Relaxed structures: GaAs0.875P0.125/AlAs0.875P0.125 on AlAs0.6875P0.3125(001)

Each layer is strained to the substrate's lattice, and an alloy is one quasirandom cell.

Bulk AlAs0.875P0.125, strained in its (001) plane (AlAs0.875P0.125), relaxed in r2SCAN+rVV10:
{"group": "C2", "cell": {"a": 11.204, "b": 11.204, "c": 11.352, "beta": 90.0}, "sites": [["Al", "2a", 0, 0.5052, 0], ["Al", "2a", 0, 0.9997, 0], ["Al", "2b", 0, 0.5, 0.5], ["Al", "2b", 0, 0.9992, 0.5], ["Al", "4c", 0.0002, 0.2505, 0.2491], ["Al", "4c", 0.0026, 0.7473, 0.2466], ["Al", "4c", 0.2469, 0.5023, 0.2458], ["Al", "4c", 0.2471, 0.7475, 0.0032], ["Al", "4c", 0.2496, 0.7504, 0.5008], ["Al", "4c", 0.2498, 0.4998, 0.7501], ["As", "4c", 0.124, 0.6252, 0.6261], ["As", "4c", 0.1248, 0.874, 0.3739], ["As", "4c", 0.1249, 0.3759, 0.8763], ["As", "4c", 0.1252, 0.376, 0.3739], ["As", "4c", 0.1252, 0.8741, 0.8758], ["As", "4c", 0.126, 0.1252, 0.1239], ["As", "4c", 0.126, 0.1248, 0.6261], ["P", "4c", 0.124, 0.6249, 0.1239]]}

A superlattice of the two layers (24 Al, 42 As, 24 Ga and 6 P atoms), relaxed in r2SCAN:
96
Lattice="7.9224 0 0 0 7.9224 0 0 0 33.9522" pbc="T T T"
Ga 3.976 0 0.671
Ga 7.908 0.007 0.662
Ga 4.007 3.961 0.73
Ga 7.877 3.955 0.721
As 1.977 0.004 2.078
As 5.946 0.004 2.102
As 1.977 3.957 2.101
P 5.946 3.958 2.105
Ga 1.976 1.978 3.518
Ga 5.947 2.025 3.486
Ga 1.977 5.945 3.506
Ga 5.945 5.898 3.475
As 3.968 1.986 4.917
As 7.915 1.985 4.939
As 3.968 5.936 4.91
As 7.916 5.936 4.918
Ga 3.96 3.962 6.34
Ga 3.969 7.921 6.331
Ga 0.001 3.972 6.359
Ga 7.915 7.91 6.352
As 1.99 3.97 7.77
As 5.932 3.97 7.77
As 1.99 7.912 7.769
As 5.932 7.912 7.77
Ga 1.983 1.987 9.179
Ga 5.938 1.979 9.171
Ga 2.027 5.934 9.216
Ga 5.896 5.942 9.209
As 3.966 1.985 10.595
As 7.917 1.987 10.592
P 3.967 5.935 10.592
As 7.917 5.935 10.59
Ga 4.003 4.006 11.985
Ga 7.877 3.964 12.024
Ga 0.003 7.919 11.996
Ga 3.959 7.875 11.958
As 1.989 3.97 13.383
P 5.93 3.972 13.379
As 1.99 7.913 13.408
As 5.932 7.914 13.386
Ga 5.927 2.029 14.749
Ga 1.993 1.995 14.809
Ga 1.978 5.927 14.826
Ga 5.943 5.896 14.766
As 3.981 2 16.223
As 7.901 2 16.197
As 3.981 5.923 16.226
As 7.901 5.923 16.223
Al 3.976 0.001 17.617
Al 7.907 0.007 17.606
Al 4.006 3.96 17.675
Al 7.877 3.955 17.664
As 1.976 0.005 19.026
As 1.976 3.957 19.047
As 5.946 0.005 19.054
P 5.946 3.958 19.058
Al 5.947 2.022 20.445
Al 5.945 5.901 20.434
Al 1.976 1.978 20.471
Al 1.978 5.945 20.46
As 3.968 1.985 21.879
As 7.916 1.986 21.9
As 3.968 5.938 21.871
As 7.916 5.938 21.879
Al 0.001 3.972 23.324
Al 3.96 3.963 23.307
Al 3.967 7.921 23.3
Al 7.917 7.912 23.318
As 1.989 3.972 24.743
As 5.934 3.972 24.742
As 1.989 7.912 24.743
As 5.934 7.912 24.742
Al 5.939 1.98 26.15
Al 1.984 1.986 26.156
Al 2.024 5.936 26.195
Al 5.9 5.943 26.188
As 3.966 1.986 27.581
As 7.918 1.987 27.578
P 3.967 5.936 27.578
As 7.919 5.936 27.576
Al 4.001 4.004 28.977
Al 7.882 3.964 29.015
Al 0.003 7.921 28.99
Al 3.96 7.879 28.952
As 1.991 3.969 30.381
P 5.932 3.97 30.377
As 1.992 7.915 30.409
As 5.932 7.915 30.389
Al 1.992 1.996 31.816
Al 5.93 2.027 31.759
Al 1.979 5.927 31.83
Al 5.943 5.897 31.774
As 3.98 2.001 33.224
As 7.903 2.002 33.2
As 3.98 5.921 33.226
As 7.904 5.922 33.224
